Relaxed structures from a DFT study of a Ge dangling bond (backed by two Ge and one Si) near the interface of SiO2 on relaxed Si0.25Ge0.75(001)

They can include metastable forms and reference structures, such as a clean host or a free molecule. Learned potentials proposed many of the starting structures, and made any amorphous part.

A periodic cell (Ge140H7O144Si132, charge -1), relaxed in HSE06:
423
Lattice="11.2212 11.2212 0 -11.2212 11.2212 0 0.0683 0.5976 30.4881" pbc="T T T"
O -0.589 5.565 0.136
O -0.643 16.792 0.122
Ge 1.97 7.702 0.246
O -0.082 0.306 0.377
O -0.089 11.54 0.371
O -5.837 9.29 0.469
O 5.424 9.306 0.459
O -7.63 11.111 0.462
O 3.608 11.129 0.46
Ge -4.533 12.393 0.514
Ge 6.688 12.395 0.497
Ge 1.678 18.642 0.507
Si 4.762 4.834 0.738
Si 4.814 16.046 0.736
Si -4.549 17.59 0.744
Si 0.97 1.482 0.815
Si -4.52 6.382 0.758
Si -1.109 10.339 0.835
Si 10.085 10.367 0.843
Si 0.981 12.691 0.805
Si -1.548 4.514 0.895
Si -1.577 15.716 0.903
Si -5.328 8.372 1.733
Si 5.869 8.36 1.723
Ge 2.815 5.878 1.757
Ge 0.186 8.566 1.835
Si -8.455 11.6 1.823
Si 2.763 11.576 1.821
Ge 5.678 14.149 1.934
Ge -5.556 14.162 1.924
Ge 2.915 17.029 1.883
Ge -2.859 11.394 2.025
Ge 8.34 11.406 2.04
Ge 0.1 19.859 1.976
Ge -0.155 3.041 2.118
Ge -0.154 14.253 2.104
Ge -2.877 5.758 2.337
Ge -2.907 16.968 2.33
Ge 4.249 7.237 3.236
Ge 1.489 4.418 3.304
Ge -6.924 7.272 3.287
Ge -4.152 9.819 3.328
Ge 7.051 9.805 3.321
Ge -9.635 10.026 3.318
Ge 1.561 9.986 3.274
Ge -7.049 12.836 3.331
Ge 4.165 12.826 3.324
Ge 1.463 15.619 3.337
Ge -1.323 7.307 3.383
Ge -1.365 18.491 3.43
Ge -1.513 1.604 3.511
Ge -1.509 12.817 3.511
Ge -4.21 15.407 3.587
Ge 7.032 15.413 3.577
Ge 0.039 0.142 4.741
Ge 0.036 5.783 4.745
Si 2.911 8.616 4.724
Ge -5.628 11.309 4.679
Ge 0.05 11.345 4.719
Ge 5.59 11.306 4.679
Si 2.823 3.014 4.757
Ge -5.639 5.751 4.778
Ge 5.554 5.761 4.759
Si -8.306 8.624 4.754
Si -2.723 8.602 4.82
Si 8.474 8.61 4.837
Si 2.834 14.225 4.765
Ge 0.033 17.003 4.777
Si -2.779 2.941 4.993
Si -2.78 14.159 4.985
Ge 1.441 1.595 6.131
Ge -4.147 7.167 6.138
Ge 1.473 7.219 6.105
Ge 7.052 7.158 6.136
Si 4.226 9.967 6.136
Ge 1.434 12.805 6.124
Ge 1.475 18.443 6.125
Si -1.349 4.389 6.187
Si 4.181 4.37 6.157
Si -6.983 9.977 6.151
Si -1.354 9.984 6.156
Si 9.863 9.983 6.163
Ge -4.222 12.705 6.186
Ge 6.996 12.705 6.183
Si -1.359 15.598 6.198
Si 4.186 15.591 6.162
Ge -5.582 8.594 7.533
Ge 0.033 8.595 7.549
Ge 5.629 8.596 7.53
Ge -8.371 11.376 7.545
Ge 2.851 11.373 7.538
Ge -5.631 14.188 7.543
Ge 5.593 14.186 7.548
Ge 0.031 2.987 7.562
Ge -2.753 5.76 7.574
Ge 2.824 5.774 7.552
Ge -2.748 11.341 7.572
Ge 8.469 11.345 7.576
Ge 0.034 14.201 7.563
Ge -2.763 16.983 7.573
Ge 2.83 16.993 7.561
Ge 0.028 19.819 7.56
Ge -1.379 1.582 8.986
Ge 1.446 4.361 8.996
Ge -6.994 7.201 8.97
Ge -1.387 7.201 8.998
Ge 4.222 7.199 8.967
Ge -4.159 9.949 8.99
Ge 7.057 9.948 8.988
Ge -9.762 9.971 8.998
Ge 1.458 9.969 8.992
Ge -7.016 12.807 9.004
Ge -1.38 12.799 8.987
Ge 4.203 12.803 9.003
Ge -4.167 15.55 8.98
Ge 1.445 15.578 8.997
Ge 7.057 15.552 8.98
Ge -1.393 18.419 9
Ge 0 5.743 10.394
Si -2.786 8.586 10.396
Si 2.859 8.584 10.391
Ge -5.575 11.381 10.392
Ge 0.03 11.378 10.406
Ge 5.645 11.381 10.392
Si -8.377 14.218 10.402
Si -2.749 14.189 10.385
Si 2.845 14.215 10.402
Si 8.472 14.19 10.386
Ge -5.609 16.978 10.368
Ge -0.001 16.962 10.394
Ge 5.615 16.977 10.37
Si -2.789 19.809 10.396
Si 2.86 19.804 10.393
Ge 0.029 22.602 10.407
Si -6.976 9.966 11.743
Si -1.409 9.965 11.731
Si 4.244 9.965 11.743
Si -1.411 21.187 11.73
Si -1.395 4.333 11.77
Ge -4.192 7.181 11.77
Ge 1.455 7.154 11.754
Ge -9.761 12.834 11.798
Ge -4.137 12.818 11.787
Ge 1.46 12.832 11.798
Ge 7.084 12.818 11.787
Si -7.005 15.594 11.759
Si -1.396 15.553 11.771
Si 4.217 15.592 11.759
Ge -4.195 18.402 11.769
Ge 1.454 18.374 11.755
Ge -2.794 5.724 13.143
Ge -0.036 8.548 13.082
Ge -8.307 11.385 13.143
Ge 2.914 11.385 13.144
Ge -2.795 16.945 13.143
Ge -0.038 19.77 13.081
Ge 0.019 3.014 13.219
Ge 2.831 5.716 13.204
Ge -5.636 8.578 13.187
Ge 5.585 8.579 13.188
Ge -2.73 11.364 13.18
Ge 8.49 11.364 13.181
Ge 0.019 14.234 13.219
Ge -5.564 14.28 13.156
Ge 5.657 14.279 13.157
Ge 2.83 16.936 13.204
Ge 1.4 9.959 14.412
Ge 1.399 21.18 14.411
Ge -1.382 7.095 14.546
Ge -1.384 18.317 14.546
Ge 4.132 7.201 14.634
Ge -4.128 9.918 14.575
Ge 7.093 9.918 14.575
Ge -6.878 12.828 14.572
Ge -1.377 12.82 14.634
Ge 4.343 12.827 14.573
Ge 9.844 12.82 14.634
Ge 4.132 18.422 14.633
Ge 1.451 4.345 14.726
Ge 1.451 15.565 14.726
Ge -4.22 15.681 14.679
Ge 7.002 15.68 14.679
Si -2.708 8.527 15.933
Si 2.655 8.605 15.926
Ge 0.099 11.347 15.941
Si -2.709 19.747 15.935
Si 2.655 19.826 15.925
Ge 0.098 22.568 15.941
Ge -5.458 11.368 15.99
Ge 5.764 11.368 15.991
Si -8.325 14.097 16.037
Si 2.896 14.097 16.038
Si -2.792 14.239 15.988
Si 8.429 14.239 15.988
Ge 0.014 5.821 16.13
Ge 5.567 5.93 16.135
Ge 0.013 17.042 16.13
Ge 5.567 17.15 16.134
Ge -7.447 10.382 17.026
Ge 3.775 10.382 17.027
Si -0.906 9.521 17.105
Si -9.167 12.092 17.116
Si 2.054 12.092 17.116
Si -0.907 20.743 17.105
Si 0.822 7.837 17.26
Si -4.006 12.777 17.342
Si 7.215 12.778 17.343
Si 0.821 19.058 17.258
Si -4.158 7.388 17.424
Si 7.063 7.388 17.427
Si -6.95 15.524 17.373
Si 4.272 15.524 17.373
Ge -1.311 4.206 17.484
Ge -1.312 15.427 17.485
H -0.292 3.164 17.969
H -0.293 14.385 17.97
O -2.812 12.145 18.308
O 8.412 12.147 18.308
O -3.469 6.275 18.378
O -3.47 17.495 18.381
O 3.303 5.076 18.494
O -4.723 8.546 18.457
O 6.499 8.546 18.461
H -7.251 10.028 18.498
H 3.971 10.028 18.499
Si -5.676 13.897 18.532
Si 5.545 13.897 18.533
O 3.304 16.299 18.494
O -1.324 9.97 18.638
O -1.325 21.191 18.638
O -9.359 12.046 18.775
O 1.862 12.045 18.775
O 1.011 7.709 18.911
O 1.011 18.931 18.909
O -6.861 12.84 18.958
O 4.36 12.839 18.957
Si -2.336 5.498 19.221
Si -2.337 16.718 19.223
Si -2.21 11.096 19.383
Si 9.011 11.097 19.383
O 0.902 5.225 19.647
O 0.903 16.446 19.645
Si -8.289 12.819 19.713
Si 2.931 12.819 19.712
Si 2.392 4.633 19.757
O -1.274 6.597 19.782
Si 2.392 15.855 19.755
O -1.274 17.818 19.782
O 2.287 3.054 19.86
Si -4.561 9.159 19.948
O 2.286 14.275 19.855
O -5.015 14.406 19.918
O 6.205 14.403 19.922
Si 0.325 6.702 19.976
Si 6.66 9.162 19.951
O -3.504 10.372 20.038
O 7.716 10.376 20.038
Si 0.325 17.923 19.973
O -3.072 4.82 20.503
O -6.004 9.697 20.482
O 5.216 9.698 20.485
O -1.255 11.844 20.479
O 9.967 11.843 20.48
O -3.071 16.041 20.506
O -4.08 8.007 20.995
O 7.145 8.015 21.002
Si -4.516 15.488 20.986
Si 6.707 15.487 20.986
O -5.633 16.653 21.055
O 5.587 16.651 21.055
O 2.995 5.141 21.152
O -8.022 12.226 21.174
O 3.197 12.228 21.174
O 2.994 16.361 21.151
O 3.981 7.524 21.274
O 3.981 18.744 21.269
O 0.666 7.139 21.486
O 0.668 18.36 21.484
Si 4.229 5.99 21.71
Si -6.791 9.005 21.726
Si 4.428 9.007 21.73
Si 4.228 17.211 21.707
Si -0.649 11.482 21.949
Si 10.574 11.488 21.951
O -8.081 9.845 22.19
O 3.138 9.848 22.192
O -1.136 9.965 22.174
O -10.256 11.477 22.175
O 0.963 11.482 22.177
O -1.14 21.196 22.187
Si -8.65 11.359 22.37
Si 2.569 11.363 22.371
O -4.371 14.717 22.382
O 6.856 14.72 22.384
Si -4.282 8.003 22.604
Si 6.937 8.009 22.61
O -5.675 8.803 22.908
O 5.543 8.806 22.913
O -1.297 12.471 23.042
O 9.936 12.488 23.039
Si 0.504 6.897 23.072
Si 0.499 18.112 23.067
O -4.321 6.495 23.163
O -4.32 17.72 23.163
O 4.214 5.838 23.315
O -3.067 8.698 23.35
O 4.211 17.065 23.313
O -0.202 5.484 23.396
O 8.148 8.709 23.362
O -0.205 16.696 23.384
Si -1.547 9.15 23.492
Si -1.55 20.372 23.498
O -0.472 7.994 23.712
O -0.484 19.205 23.706
O 1.928 6.993 23.812
O -8.112 11.876 23.804
O 3.11 11.884 23.803
O 1.918 18.21 23.815
Si -4.646 14.279 23.905
Si 6.582 14.281 23.906
O -6.009 13.438 24.053
O 5.224 13.432 24.051
O -3.483 13.258 24.348
O -1.3 3.456 24.432
Si -1.876 13.174 24.376
Si 9.36 13.192 24.374
O 7.753 13.268 24.35
O -1.314 14.663 24.416
Si 3.208 6.304 24.498
Si 3.207 17.532 24.496
Si -1.067 5.012 24.68
Si -4.05 5.931 24.661
Si -1.076 16.216 24.66
Si -4.052 17.15 24.659
O -2.455 5.824 24.836
O -1.555 10.064 24.781
O -4.669 15.652 24.78
O 6.551 15.654 24.783
O -2.455 17.038 24.829
O -1.541 21.274 24.798
Si -7.125 12.605 24.869
Si 4.104 12.604 24.867
O 2.809 5.007 25.352
O 3.936 7.384 25.444
O 2.82 16.238 25.36
O 3.931 18.62 25.437
O -4.7 6.998 25.703
O 6.528 6.995 25.705
O -1.438 12.414 25.733
O 9.803 12.422 25.724
O -8.009 13.667 25.687
O 3.23 13.675 25.686
O -6.455 11.583 25.947
O 4.77 11.576 25.941
O -0.236 5.231 26.034
Si -1.007 10.884 26.017
Si 10.227 10.897 26.016
O -0.243 16.422 26.018
O 0.608 10.778 26.107
O 0.619 21.995 26.121
Si 3.235 3.877 26.415
Si -6.033 7.602 26.437
Si 5.192 7.592 26.444
Si 3.245 15.103 26.417
O -6.008 9.167 26.865
O 5.219 9.159 26.863
O -6.552 15.414 27.076
O 4.676 15.42 27.088
Si -6.708 10.595 27.223
Si 4.508 10.583 27.214
O 2.902 10.446 27.349
O -1.64 10.246 27.357
O 9.586 10.288 27.368
O -8.315 10.464 27.38
Si -9.8 11.046 27.507
Si 1.42 11.035 27.49
O 2.206 3.838 27.629
Si -0.465 5.147 27.628
O 2.206 15.067 27.624
Si -0.48 16.318 27.604
O 5.021 6.708 27.784
O -9.924 12.618 27.797
O 1.337 12.614 27.775
O 5.008 17.942 27.78
O -1.981 5.628 27.959
O -1.981 16.817 27.964
O -0.269 3.602 28.141
O -0.265 14.789 28.13
Si -5.969 16.384 28.225
Si 5.258 16.401 28.227
O 0.613 6.125 28.32
O -4.404 15.984 28.332
O 6.821 16.013 28.343
O 0.595 17.318 28.296
Si 1.168 2.886 28.388
Si 1.185 14.09 28.379
O 5.038 11.164 28.647
Si -0.914 9.735 28.715
O 0.629 10.262 28.663
O -6.174 11.162 28.66
Si -0.911 20.975 28.71
O 0.643 21.463 28.677
O -0.841 8.153 28.928
O -0.859 19.379 28.878
Si -3.13 5.469 29.076
Si -3.144 16.657 29.075
Si 0.19 18.305 29.519
Si 0.285 7.127 29.584
H -3.79 13.538 29.748
O -6.678 16.188 29.657
O 4.541 16.215 29.661
O -3.691 18.047 29.75
O -3.691 6.853 29.753
H 7.459 13.562 29.757
O 1.548 2.829 29.947
O -1.726 10.411 29.93
O 9.503 10.385 29.948
O 1.558 14.047 29.939
O -2.531 4.51 30.253
Si -6.108 11.334 30.3
Si 5.113 11.332 30.285
O -2.539 15.701 30.254
H 2.748 20.259 30.452
